Relaxed structures: Immm CsS(011) on Pnnm CaBr2(110)

4 cells of CsS(011) on 3 of CaBr2(110), with [100] along [1-11]; the film is strained by +3.1% and +1.8% in the plane and −1.3% along its normal. The learned potential PET-MAD placed the film on the substrate, for up to three pairs of terminations. DFT then relaxed up to 6 Å on each side of the interface, with the rest of the substrate held and the rest of the film rigid, and the same atoms of each slab alone.

The interface (48 Br, 24 Ca, 32 Cs and 32 S atoms), relaxed in r2SCAN+rVV10:
136
Lattice="4.3331 9.5426 0 -8.6662 9.5426 0 0 0 53.76" pbc="T T F"
Br -4.334 9.337 6.879
Br -0.001 9.337 6.879
Br -4.334 18.88 6.879
Br -2.166 5.943 8.11
Br 2.167 5.943 8.11
Br -2.166 15.486 8.11
Ca -6.501 8.947 8.621
Ca -2.168 8.947 8.621
Ca 2.165 8.948 8.621
Ca 0.002 4.182 8.851
Ca -4.332 13.724 8.851
Ca 0.002 13.724 8.851
Br -6.496 11.882 9.174
Br -2.163 11.882 9.174
Br 2.17 11.882 9.174
Br -4.334 8.627 10.612
Br -0.001 8.627 10.612
Br -4.334 18.169 10.612
Br -0.001 4.705 11.608
Br -4.333 14.247 11.608
Br -0.001 14.247 11.608
Br -6.5 11.011 13.225
Br -2.167 11.011 13.225
Br 2.166 11.011 13.225
Ca -2.166 4.346 13.469
Ca -4.333 9.117 13.469
Ca 0 9.117 13.469
Ca -6.5 13.889 13.469
Ca -2.167 13.889 13.469
Ca -4.333 18.66 13.469
Br -6.5 7.224 13.714
Br -2.167 7.224 13.714
Br 2.167 7.224 13.714
Br 0 4.186 15.372
Br -4.333 13.729 15.372
Br 0 13.729 15.372
Br -4.333 9.49 16.333
Br 0 9.49 16.333
Br -4.333 19.032 16.333
Br -2.166 6.452 17.991
Br 2.166 6.452 17.991
Br -2.167 15.995 17.991
Ca 0 4.559 18.236
Ca -6.5 9.33 18.236
Ca -2.167 9.33 18.236
Ca 2.167 9.33 18.236
Ca -4.333 14.101 18.236
Ca 0 14.101 18.236
Br -2.167 2.665 18.48
Br -6.5 12.208 18.48
Br -2.166 12.208 18.48
Br -0.004 9.055 20.121
Br -4.33 9.098 20.175
Br -4.331 18.64 20.171
Br -4.385 5.027 21.062
Br 0.044 5.005 21.058
Br -4.328 14.492 21.111
Br 2.158 11.339 22.79
Ca -0.002 9.483 22.903
Br -2.195 11.322 22.866
Ca -2.178 4.765 22.963
Ca -4.309 9.388 23.035
Br -6.459 11.298 22.953
Ca -4.352 19.005 23.014
Ca -2.155 14.246 23.113
Ca -6.499 14.269 23.099
Br 2.119 7.671 23.541
Br -6.524 7.644 23.563
Br -2.091 7.661 23.581
Br -0.074 4.421 24.757
Br 0.072 14.089 24.808
Br -4.332 14.194 24.905
Cs -2.108 16.282 27.438
Cs -2.019 2.341 27.469
Cs 0.125 6.876 27.482
Cs -4.295 11.73 27.625
S -3.361 8.359 27.707
S 3.237 8.461 27.755
S -1.132 13.065 28.013
S 1.205 3.601 28.129
S -4.483 8.823 29.449
S 2.048 9.022 29.423
S -0.136 4.212 29.643
S -2.312 13.614 29.679
Cs -3.459 5.556 30.007
Cs -7.773 10.322 30.03
Cs -1.303 10.253 29.999
Cs -5.562 15.246 30.038
Cs 0.014 4.074 33.023
Cs -4.319 8.845 33.023
Cs 2.18 8.845 33.023
Cs -2.153 13.617 33.023
S -3.267 5.468 33.547
S -7.6 10.24 33.547
S -1.1 10.24 33.547
S -5.433 15.011 33.547
S -0.224 1.347 35.094
S -4.557 6.119 35.094
S 1.943 6.119 35.094
S -2.39 10.89 35.094
Cs -1.343 7.51 35.617
Cs -5.676 12.281 35.617
Cs 0.824 12.281 35.617
Cs -3.509 17.053 35.617
Cs -0.04 1.235 38.604
Cs -4.373 6.006 38.604
Cs 2.126 6.006 38.604
Cs -2.207 10.778 38.604
S -1.154 7.401 39.128
S -5.487 12.172 39.128
S 1.012 12.172 39.128
S -3.321 16.943 39.128
S -2.445 8.051 40.675
S -6.778 12.822 40.675
S -0.278 12.822 40.675
S -4.611 17.594 40.675
Cs -1.397 4.671 41.197
Cs -5.73 9.443 41.197
Cs 0.769 9.443 41.197
Cs -3.564 14.214 41.197
Cs -2.265 7.94 44.2
Cs -6.598 12.711 44.2
Cs -0.098 12.711 44.2
Cs -4.431 17.482 44.2
S -1.225 4.597 44.657
S -5.558 9.368 44.657
S 0.942 9.368 44.657
S -3.391 14.139 44.657
S -2.455 5.148 46.299
S -6.788 9.919 46.299
S -0.289 9.919 46.299
S -4.622 14.691 46.299
Cs -1.474 1.838 46.75
Cs -5.808 6.609 46.75
Cs 0.692 6.609 46.75
Cs -3.641 11.381 46.75

The strained slab of Immm CsS(011) alone (32 Cs and 32 S atoms), relaxed in r2SCAN+rVV10:
64
Lattice="4.3331 9.5426 0 -8.6662 9.5426 0 0 0 33.6" pbc="T T F"
Cs 0.14 6.852 7.186
Cs -4.19 11.624 7.186
Cs 2.306 11.624 7.188
Cs -2.025 16.396 7.188
S 1.115 3.54 7.592
S -3.217 8.311 7.593
S 3.281 8.311 7.592
S -1.05 13.082 7.592
S -0.098 4.089 9.242
S -4.43 8.86 9.242
S 2.068 8.858 9.242
S -2.263 13.63 9.242
Cs -3.4 5.524 9.71
Cs -7.736 10.296 9.711
Cs -1.233 10.295 9.71
Cs -5.567 15.065 9.71
Cs 0.074 4.023 12.706
Cs -4.259 8.794 12.706
Cs 2.24 8.794 12.706
Cs -2.093 13.566 12.706
S -3.207 5.418 13.23
S -7.54 10.189 13.23
S -1.04 10.189 13.23
S -5.373 14.96 13.23
S -0.164 1.296 14.777
S -4.497 6.068 14.777
S 2.003 6.068 14.777
S -2.33 10.839 14.777
Cs -1.283 7.459 15.299
Cs -5.616 12.23 15.299
Cs 0.884 12.23 15.299
Cs -3.449 17.002 15.299
Cs 0.02 1.184 18.287
Cs -4.314 5.956 18.287
Cs 2.186 5.956 18.287
Cs -2.147 10.727 18.287
S -1.094 7.35 18.811
S -5.428 12.121 18.811
S 1.072 12.121 18.811
S -3.261 16.893 18.811
S -2.385 8 20.358
S -6.718 12.771 20.358
S -0.218 12.771 20.358
S -4.551 17.543 20.358
Cs -1.337 4.62 20.88
Cs -5.67 9.392 20.88
Cs 0.829 9.392 20.88
Cs -3.504 14.163 20.88
Cs -2.205 7.889 23.883
Cs -6.538 12.66 23.883
Cs -0.038 12.66 23.883
Cs -4.371 17.431 23.883
S -1.165 4.546 24.34
S -5.498 9.317 24.34
S 1.001 9.317 24.34
S -3.332 14.089 24.34
S -2.395 5.097 25.982
S -6.728 9.868 25.982
S -0.229 9.868 25.982
S -4.562 14.64 25.982
Cs -1.415 1.787 26.433
Cs -5.748 6.558 26.433
Cs 0.752 6.559 26.433
Cs -3.581 11.33 26.433
